Relaxed surfaces of NiPtS2 (P42/m)

Miller indices refer to the conventional cell with roughly a = 6.3 Å, c = 6.4 Å. A slab's termination, or an adsorbate's site, needn't be the most stable one. Unless it was free, the lattice is the bulk crystal's, which may come from another functional.

A (101) slab (12 Ni, 12 Pt and 24 S atoms), relaxed in r2SCAN:
48
Lattice="6.3395 0 0 0 8.9567 0 0 0 27.3905" pbc="T T F"
S 4.529 4.346 7.251
S 4.764 8.605 7.381
Ni 4.597 6.507 7.494
Pt 6.272 3.382 8.404
Ni 3.338 0.9 8.466
S 1.3 7.025 9.009
S 1.976 2.501 9.125
Pt 0.018 8.945 9.101
Pt 3.122 4.492 9.173
S 5.049 1.815 9.423
S 4.305 6.403 9.542
Ni 2.93 7.923 10.284
Pt 6.336 5.627 10.416
S 1.254 0.203 11.042
S 1.978 4.596 11.167
Ni 1.691 2.37 11.324
Ni 4.64 2.08 11.594
S 4.357 8.825 11.732
S 5.024 4.24 11.831
Pt 6.328 7.818 12.538
Ni 3.361 5.509 12.643
S 1.296 2.563 13.508
S 1.967 6.989 13.543
Pt 0 4.461 13.695
Pt 3.17 8.939 13.695
S 4.373 1.933 13.848
S 5.044 6.358 13.882
Ni 2.978 3.413 14.748
Pt 0.012 1.103 14.853
S 1.315 4.681 15.559
S 1.982 0.096 15.658
Ni 1.7 6.842 15.797
Ni 4.649 6.552 16.066
S 4.361 4.325 16.223
S 5.085 8.718 16.349
Pt 0.003 3.294 16.975
Ni 3.409 0.999 17.107
S 2.035 2.518 17.849
S 1.291 7.106 17.967
Pt 3.218 4.43 18.217
S 4.364 6.42 18.266
Pt 6.321 8.933 18.29
S 5.04 1.897 18.381
Ni 3.001 8.022 18.924
Pt 0.068 5.54 18.987
Ni 1.742 2.415 19.897
S 1.575 0.317 20.01
S 1.811 4.575 20.14

A (121) slab (16 Ni, 16 Pt and 32 S atoms), relaxed in r2SCAN:
64
Lattice="8.9567 0 0 -0.0176 10.9732 0 0 0 24.0862" pbc="T T F"
S 4.615 7.929 7.279
S 8.657 2.707 7.387
S 2.306 9.945 7.768
Pt 1.114 0.954 7.896
S 6.632 5.099 8.006
Ni 3.257 6.555 8.137
Pt 6.746 7.442 8.054
Pt 6.656 1.885 8.152
Ni 8.818 4.731 8.281
Ni 4.494 9.877 8.289
S 2.053 4.665 8.417
S 6.743 9.746 8.391
Ni 1.284 8.339 8.787
Pt 3.251 2.739 8.965
S 4.745 0.985 9.075
S 8.692 6.822 9.12
S 0.183 0.573 9.91
S 4.23 6.471 9.971
Pt 5.641 4.639 10.093
S 6.869 2.664 10.242
Ni 7.656 10.003 10.407
Pt 2.287 5.53 10.646
Ni 0.068 2.642 10.688
S 2.102 8.725 10.718
Ni 4.347 8.484 10.772
Pt 2.194 0.039 10.867
S 2.28 2.322 11.002
Ni 5.676 0.981 11.132
Pt 7.813 6.449 11.313
S 6.485 8.383 11.261
S 0.346 4.653 11.556
S 4.193 10.453 11.807
S 4.728 4.168 12.279
S 8.576 9.968 12.53
S 2.437 6.238 12.825
Pt 1.109 8.172 12.773
Ni 3.263 2.667 12.954
S 6.659 1.326 13.085
Pt 6.745 3.609 13.219
Ni 4.575 6.137 13.314
Ni 8.871 1.007 13.398
S 6.819 5.897 13.368
Pt 6.635 9.091 13.441
Ni 1.266 4.618 13.679
S 2.07 0.984 13.844
Pt 3.281 9.982 13.994
S 4.691 8.15 14.115
S 8.756 3.076 14.177
S 4.194 2.663 15.011
S 0.229 7.8 14.966
Pt 5.688 0.909 15.121
Ni 7.638 6.283 15.299
S 2.178 4.876 15.695
S 6.869 9.957 15.669
Ni 4.427 4.745 15.798
Ni 0.103 9.891 15.805
Pt 2.283 1.763 15.934
Ni 5.665 8.067 15.949
Pt 2.175 7.18 16.033
S 2.289 9.522 16.081
Pt 7.825 2.694 16.19
S 6.615 4.676 16.318
S 0.282 0.941 16.699
S 4.306 6.692 16.807

A (112) slab (16 Ni, 16 Pt and 32 S atoms), relaxed in r2SCAN:
64
Lattice="8.9654 0 0 0 10.9732 0 0 0 24.4607" pbc="T T F"
S 4.877 8.003 7.19
S 8.644 8.222 7.198
S 2.339 6.81 7.747
Ni 4.508 6.111 8.149
Ni 0.99 9.718 8.087
S 6.695 1.203 8.207
Pt 6.702 8.984 8.283
Pt 6.689 3.47 8.395
Pt 0.111 6.299 8.402
S 2.132 0.595 8.53
Pt 4.498 0.8 8.718
S 6.698 5.739 8.678
Ni 3.418 8.359 8.826
Ni 1.135 2.4 9.393
S 8.384 9.963 9.522
S 4.977 9.748 9.558
S 0.537 4.447 9.807
S 4.045 4.704 9.793
Ni 7.818 1.032 10.145
Ni 5.503 6.204 10.524
S 6.839 2.982 10.569
S 2.266 8.681 10.697
Pt 2.254 0.017 10.879
Pt 4.535 2.691 10.918
Pt 2.23 5.467 10.984
Pt 8.94 8.203 10.966
S 2.246 2.259 11.223
S 6.675 7.844 11.382
Ni 8.022 4.6 11.485
Ni 5.666 9.801 11.707
S 3.97 6.431 12.137
S 0.442 6.257 12.19
S 4.995 0.837 12.323
S 8.524 1.01 12.271
Ni 3.299 8.44 12.754
Ni 0.944 2.668 12.975
S 2.291 10.397 13.078
S 6.719 5.009 13.238
Pt 6.735 1.801 13.477
Pt 4.43 4.577 13.543
Pt 0.026 10.038 13.495
Pt 6.711 7.251 13.582
S 6.7 9.56 13.764
Ni 3.462 1.063 13.937
S 2.126 4.286 13.892
Ni 1.147 6.236 14.315
S 4.92 2.564 14.668
S 8.428 2.82 14.653
S 0.581 8.278 14.939
S 3.988 8.493 14.903
Ni 7.83 4.867 15.068
Ni 5.548 9.882 15.635
Pt 4.468 6.468 15.743
S 2.268 1.529 15.783
S 6.833 6.673 15.931
Pt 8.854 0.969 16.059
Pt 2.276 3.798 16.065
Pt 2.264 9.257 16.178
Ni 4.458 1.157 16.312
S 2.27 6.065 16.253
Ni 7.976 8.523 16.374
S 6.627 0.458 16.713
S 0.321 10.019 17.263
S 4.088 10.238 17.271

A (111) slab (24 Ni, 24 Pt and 48 S atoms), relaxed in r2SCAN:
96
Lattice="8.9567 0 0 -0.0176 15.5235 0 0 0 25.1932" pbc="T T F"
Pt 8.39 3.31 7.448
S 7.157 1.411 7.666
S 3.086 9.64 8.023
S 4.465 13.256 8.03
S 6.889 8.531 8.071
S 2.362 0.791 8.153
S 0.138 5.421 8.154
Pt 5.773 3.137 8.339
S 4.426 5.084 8.313
S 8.784 12.872 8.272
Ni 6.595 13.001 8.405
Ni 2.248 5.205 8.524
Pt 1.389 11.079 8.482
Ni 5.565 6.97 8.598
Ni 0.975 14.763 8.578
Pt 0.024 7.73 8.772
Pt 4.438 15.483 8.812
S 4.603 10.357 9.418
S 0.186 2.605 9.503
Ni 7.971 0.735 9.633
Ni 6.8 10.164 9.574
Ni 2.333 2.44 9.67
S 6.4 14.695 9.702
S 4.508 2.002 9.82
S 1.968 6.96 9.763
Ni 3.515 8.485 9.822
S 0.053 9.748 9.783
Pt 3.42 12.311 9.912
Pt 7.927 4.551 10.058
S 1.946 14.071 10.314
S 6.488 6.33 10.378
Pt 4.552 5.185 10.733
Pt 0.021 12.905 10.688
S 7.033 11.748 11.218
S 2.608 4.038 11.269
Pt 5.564 13.6 11.618
Ni 2.116 0.166 11.745
S 8.806 0.448 11.695
Pt 1.126 5.858 11.699
Ni 6.611 7.924 11.827
S 4.37 8.192 11.797
S 2.461 11.187 11.815
Ni 5.457 1.787 11.888
S 6.931 3.433 11.884
Ni 0.99 9.544 11.874
S 8.768 7.734 12.222
S 4.254 15.48 12.171
Pt 8.939 2.579 12.597
Pt 4.452 10.341 12.597
S 4.649 5.201 13.022
S 0.136 12.948 12.971
S 1.991 1.725 13.31
Ni 3.465 3.371 13.305
Ni 7.914 11.138 13.319
Ni 6.806 4.992 13.448
S 6.443 9.494 13.378
S 4.534 12.489 13.396
Ni 2.293 12.757 13.366
S 0.116 4.71 13.498
Pt 7.778 14.823 13.494
Pt 3.34 7.081 13.575
S 6.313 1.12 13.924
S 1.871 8.933 13.975
Pt 8.883 7.776 14.505
Pt 4.352 15.496 14.46
S 2.416 14.351 14.815
S 6.958 6.61 14.88
Pt 0.994 0.606 15.135
Pt 5.483 8.37 15.281
S 4.413 3.155 15.373
S 8.851 10.933 15.41
Ni 5.389 12.196 15.371
S 6.936 13.721 15.43
Ni 6.589 2.718 15.523
S 2.504 5.986 15.491
Ni 0.951 4.423 15.56
Ni 2.104 10.517 15.619
S 8.736 2.553 15.69
S 4.301 10.324 15.775
Pt 4.465 5.198 16.381
Pt 8.88 12.951 16.421
Ni 7.929 5.918 16.615
Ni 3.339 13.711 16.595
Pt 7.515 9.602 16.712
Ni 6.656 15.476 16.669
Ni 2.309 7.68 16.788
S 4.496 0.074 16.88
Pt 3.149 2.02 16.854
S 0.12 7.809 16.922
S 6.56 4.366 17.04
S 8.765 15.26 17.039
S 2.014 12.15 17.122
S 4.439 7.425 17.163
S 5.818 11.041 17.17
S 1.765 3.747 17.527
Pt 0.531 1.848 17.745

A (120) slab (32 Ni, 32 Pt and 64 S atoms), relaxed in r2SCAN:
128
Lattice="12.6542 0 0 0 14.1756 0 0 0 25.5605" pbc="T T F"
Pt 0 10.651 7.807
S 1.635 8.896 8.014
S 4.73 8.907 7.954
S 7.924 8.907 7.954
S 11.019 8.896 8.014
S 1.624 2.211 8.204
S 4.701 2.161 8.169
S 7.953 2.161 8.169
S 11.03 2.211 8.204
Pt 3.239 7.134 8.248
Pt 9.415 7.134 8.248
Ni 0 6.406 8.287
Ni 6.327 6.485 8.251
Ni 3.178 3.645 8.57
Ni 9.476 3.645 8.57
Ni 3.222 10.398 8.686
Ni 9.433 10.398 8.686
Pt 1.701 0.024 8.816
Pt 10.953 0.024 8.816
S 4.857 11.862 8.811
S 7.797 11.862 8.811
S 1.771 5.46 8.945
S 4.623 5.461 8.936
S 8.032 5.461 8.936
S 10.883 5.46 8.945
S 1.545 11.872 8.93
S 11.109 11.872 8.93
Pt 4.555 14.137 8.864
Pt 8.099 14.137 8.864
Ni 0 8.521 9.534
Ni 6.327 8.624 9.474
Pt 0 2.828 9.711
Pt 6.327 2.782 9.686
Ni 6.327 11.333 10.395
Ni 0 11.382 10.548
S 1.68 0.323 11.12
S 4.633 0.328 11.12
S 8.021 0.328 11.12
S 10.974 0.323 11.12
S 1.503 8.052 11.111
S 4.833 8.071 11.067
S 7.821 8.071 11.067
S 11.151 8.052 11.111
Pt 1.642 5.723 11.293
Pt 4.706 5.727 11.263
Pt 7.948 5.727 11.263
Pt 11.012 5.723 11.293
Ni 3.16 1.985 11.377
Ni 9.494 1.985 11.377
S 1.455 3.388 11.438
S 4.876 3.381 11.415
S 7.778 3.381 11.415
S 11.199 3.388 11.438
Ni 3.164 9.476 11.375
Ni 9.49 9.476 11.375
Pt 3.159 12.794 11.503
Pt 9.495 12.794 11.503
S 1.69 11.083 11.94
S 4.652 11.087 11.889
S 8.002 11.087 11.889
S 10.964 11.083 11.94
Ni 0 14.164 12.504
Ni 6.327 14.168 12.493
Pt 0 8.499 12.801
Pt 6.327 8.511 12.759
Ni 0 2.843 13.068
Ni 6.327 2.847 13.056
S 4.637 5.928 13.62
S 8.017 5.928 13.62
S 1.675 5.923 13.671
S 10.979 5.923 13.671
Pt 3.168 4.217 14.058
Pt 9.486 4.217 14.058
S 1.451 13.629 14.145
S 4.872 13.623 14.122
S 7.782 13.623 14.122
S 11.203 13.629 14.145
Ni 3.167 0.85 14.184
Ni 9.488 0.85 14.184
Ni 3.163 7.534 14.186
Ni 9.491 7.534 14.186
Pt 1.621 11.284 14.297
Pt 4.685 11.288 14.267
Pt 7.969 11.288 14.267
Pt 11.033 11.284 14.297
S 1.694 2.507 14.44
S 4.647 2.512 14.441
S 8.007 2.512 14.441
S 10.96 2.507 14.44
S 4.824 8.958 14.449
S 7.83 8.958 14.449
S 1.494 8.939 14.494
S 11.16 8.939 14.494
Ni 6.327 5.628 15.013
Ni 0 5.678 15.165
Pt 6.327 0.007 15.849
Pt 0 0.054 15.875
Ni 6.327 8.49 16.026
Ni 0 8.387 16.087
S 4.782 5.139 16.63
S 7.872 5.139 16.63
S 1.704 11.55 16.624
S 10.95 11.55 16.624
S 4.556 11.551 16.615
S 8.098 11.551 16.615
Pt 4.626 2.811 16.744
Pt 8.028 2.811 16.744
Pt 1.772 2.873 16.696
Pt 10.882 2.873 16.696
S 1.47 5.149 16.749
S 11.184 5.149 16.749
Ni 3.105 6.613 16.874
Ni 9.549 6.613 16.874
Ni 3.149 13.366 16.99
Ni 9.506 13.366 16.99
Pt 3.088 9.877 17.313
Pt 9.566 9.877 17.313
Ni 0 10.526 17.31
Ni 6.327 10.605 17.274
S 4.703 0.624 17.357
S 7.951 0.624 17.357
S 1.626 0.675 17.391
S 11.028 0.675 17.391
S 4.692 8.115 17.547
S 7.962 8.115 17.547
S 1.597 8.104 17.607
S 11.057 8.104 17.607
Pt 6.327 6.36 17.754

A (100) slab (16 Ni, 16 Pt and 32 S atoms), relaxed in r2SCAN with the first 22 atoms held:
64
Lattice="6.3395 0 0 0 12.6542 0 0 0 26.8991" pbc="T T F"
Pt 3.17 0 11.479
Pt 0 1.582 11.479
Pt 0 4.745 11.479
Pt 3.17 6.327 11.479
Pt 0 7.909 11.479
Pt 0 11.072 11.479
S 1.97 1.473 12.776
S 1.97 4.854 12.776
S 1.97 7.8 12.776
S 1.97 11.181 12.776
Ni 3.357 3.164 13.16
Ni 3.357 9.491 13.16
S 5.042 1.69 13.45
S 5.042 4.637 13.45
S 5.042 8.018 13.45
S 5.042 10.964 13.45
Ni 1.68 0 14.462
Ni 1.68 6.327 14.462
Pt 0 3.164 14.649
Pt 0 9.491 14.649
Ni 4.659 0 14.836
Ni 4.659 6.327 14.836
S 5.663 1.223 7.173
S 5.663 5.105 7.173
Pt 0.188 3.164 8.137
Ni 0.768 0.002 8.264
Ni 0.768 6.326 8.264
Ni 4.688 0.073 8.675
Ni 4.688 6.255 8.675
Pt 5.909 9.491 9.002
S 1.263 8.02 9.437
S 1.263 10.962 9.437
S 1.301 1.702 9.518
S 1.301 4.625 9.518
Ni 2.988 3.164 9.825
Ni 2.934 9.491 9.763
S 4.379 7.866 10.11
S 4.379 11.115 10.11
S 4.362 1.524 10.225
S 4.362 4.804 10.225
S 1.358 1.693 15.763
S 1.358 4.635 15.763
S 1.329 8.009 15.833
S 1.329 10.973 15.833
Ni 3.016 3.164 16.057
Ni 2.986 9.491 16.22
S 4.39 1.494 16.539
S 4.39 4.833 16.539
S 4.359 7.762 16.61
S 4.359 11.22 16.61
Pt 0.085 1.685 17.673
Pt 0.085 4.642 17.673
Pt 0.073 8.003 17.807
Pt 0.073 10.978 17.807
Pt 3.207 0.111 17.989
Pt 3.207 6.216 17.989
Ni 3.109 3.164 18.492
S 1.865 1.619 19.097
S 1.865 4.709 19.097
S 1.999 7.841 19.14
S 1.999 11.141 19.14
Ni 3.36 9.491 19.177
S 5.205 8.449 19.75
S 5.205 10.532 19.75
